Relaxed surfaces of TlInO2Cl2 (P2/c)

Miller indices refer to the conventional cell with roughly a = 5.5 Å, b = 8.1 Å, c = 5.5 Å, beta = 97.8°. A slab's termination, or an adsorbate's site, needn't be the most stable one. Unless it was free, the lattice is the bulk crystal's, which may come from another functional.

A (010) slab (8 Cl, 4 In, 8 O and 4 Tl atoms), relaxed in r2SCAN+rVV10:
24
Lattice="5.4833 0 0 0.6843 5.4424 0 0 0 28.1531" pbc="T T F"
Cl 2.811 1.388 7.185
Cl 0.615 4.054 7.185
Tl 4.112 0 8.94
In 1.713 2.721 9.052
O 5.609 1.419 9.66
O 3.3 4.024 9.66
O 2.866 1.42 10.412
O 0.56 4.023 10.412
In 4.455 2.721 11.016
Tl 1.371 0 11.133
Cl 5.544 1.383 12.879
Cl 3.366 4.059 12.879
Cl 2.802 1.383 15.274
Cl 0.624 4.059 15.274
Tl 4.112 0 17.021
In 1.713 2.721 17.138
O 5.608 1.42 17.741
O 3.301 4.023 17.741
O 2.868 1.419 18.494
O 0.558 4.024 18.494
In 4.455 2.721 19.101
Tl 1.371 0 19.213
Cl 5.552 1.388 20.969
Cl 3.357 4.054 20.969

A (010) slab (12 Cl, 6 In, 12 O and 6 Tl atoms), relaxed in r2SCAN+rVV10 with the first 12 atoms held:
36
Lattice="5.4833 0 0 0.6843 5.4424 0 0 0 36.2192" pbc="T T F"
Cl 2.802 1.383 15.266
Cl 0.624 4.06 15.266
Tl 4.112 0 17.013
In 1.713 2.721 17.13
O 5.609 1.419 17.734
O 3.3 4.024 17.734
O 2.868 1.419 18.486
O 0.558 4.024 18.486
In 4.455 2.721 19.089
Tl 1.371 0 19.206
Cl 5.544 1.383 20.953
Cl 3.366 4.06 20.953
Cl 2.811 1.388 7.185
Cl 0.615 4.054 7.185
Tl 4.112 0 8.94
In 1.713 2.721 9.052
O 5.609 1.419 9.66
O 3.3 4.024 9.66
O 2.866 1.42 10.412
O 0.56 4.023 10.412
In 4.455 2.721 11.016
Tl 1.371 0 11.133
Cl 5.544 1.383 12.879
Cl 3.366 4.059 12.879
Cl 2.802 1.383 23.34
Cl 0.624 4.059 23.34
Tl 4.112 0 25.087
In 1.713 2.721 25.204
O 5.608 1.42 25.807
O 3.301 4.023 25.807
O 2.868 1.419 26.56
O 0.558 4.024 26.56
In 4.455 2.721 27.167
Tl 1.371 0 27.28
Cl 5.552 1.388 29.035
Cl 3.357 4.054 29.035
